Relaxed crystal structures

Cu6I5Br (P3m1), relaxed in r2SCAN+D3:
{"group": "P3m1", "cell": {"a": 4.069, "c": 21.245}, "sites": [["Cu", "1a", 0, 0, 0], ["Cu", "1a", 0, 0, 0.3226], ["Cu", "1a", 0, 0, 0.6602], ["Cu", "1b", "1/3", "2/3", 0.5976], ["Cu", "1b", "1/3", "2/3", 0.9375], ["Cu", "1c", "2/3", "1/3", 0.2583], ["I", "1a", 0, 0, 0.5388], ["I", "1a", 0, 0, 0.8786], ["I", "1b", "1/3", "2/3", 0.0588], ["I", "1b", "1/3", "2/3", 0.719], ["I", "1c", "2/3", "1/3", 0.3796], ["Br", "1a", 0, 0, 0.2084]]}

CuI (P63mc), relaxed in r2SCAN+D3:
{"group": "P6_3mc", "cell": {"a": 4.213, "c": 6.953}, "sites": [["Cu", "2b", "1/3", "2/3", 0], ["I", "2b", "1/3", "2/3", 0.3718]]}

Cu3PSe4 (Pmn21), relaxed in r2SCAN+D3:
{"group": "Pmn2_1", "cell": {"a": 7.62, "b": 6.624, "c": 6.341}, "sites": [["Cu", "4b", 0.2461, 0.3237, 0.003], ["Cu", "2a", 0, 0.154, 0.4915], ["P", "2a", 0, 0.8273, -0.0069], ["Se", "2a", 0, 0.8213, 0.3499], ["Se", "2a", 0, 0.1455, 0.8681], ["Se", "4b", 0.2567, 0.3368, 0.3753]]}

Cu2SiSe3 (Cc), relaxed in r2SCAN+D3:
{"group": "Cc", "cell": {"a": 6.634, "b": 11.661, "c": 6.638, "beta": 108.47}, "sites": [["Si", "4a", 0, 0.0849, 0], ["Cu", "4a", -0.0261, 0.413, -0.0232], ["Cu", "4a", -0.0177, 0.7553, -0.0209], ["Se", "4a", 0.3575, 0.0848, 0.0985], ["Se", "4a", 0.3606, 0.4214, 0.1204], ["Se", "4a", 0.361, 0.7421, 0.1027]]}

Cu3PS4 (Pmn21), relaxed in r2SCAN+D3:
{"group": "Pmn2_1", "cell": {"a": 7.168, "b": 6.251, "c": 6.007}, "sites": [["Cu", "4b", 0.2468, 0.3246, 0.003], ["Cu", "2a", 0, 0.1519, 0.4947], ["P", "2a", 0, 0.8256, -0.0078], ["S", "2a", 0, 0.8214, 0.3372], ["S", "2a", 0, 0.1361, 0.8711], ["S", "4b", 0.2621, 0.3326, 0.3765]]}

Cu3PSe3S (Pmn21), relaxed in r2SCAN+D3:
{"group": "Pmn2_1", "cell": {"a": 7.544, "b": 6.48, "c": 6.262}, "sites": [["Cu", "4b", 0.233, 0.3145, 0], ["Cu", "2a", 0, 0.1519, 0.5139], ["P", "2a", 0, 0.8362, -0.0081], ["Se", "2a", 0, 0.8186, 0.3518], ["S", "2a", 0, 0.1378, 0.8738], ["Se", "4b", 0.2559, 0.3345, 0.3774]]}

KCu2VS4 (Ama2), relaxed in r2SCAN+D3:
{"group": "Ama2", "cell": {"a": 7.226, "b": 17.671, "c": 5.332}, "sites": [["K", "4b", 0.25, 0.8183, 0.25], ["Cu", "4a", 0, 0, -0.0139], ["Cu", "4b", 0.25, 0.1088, 0.5066], ["V", "4b", 0.25, 0.1112, 0.0063], ["S", "4b", 0.25, 0.0079, 0.2432], ["S", "4b", 0.25, 0.2096, 0.2429], ["S", "8c", 0.0033, 0.1102, 0.77]]}
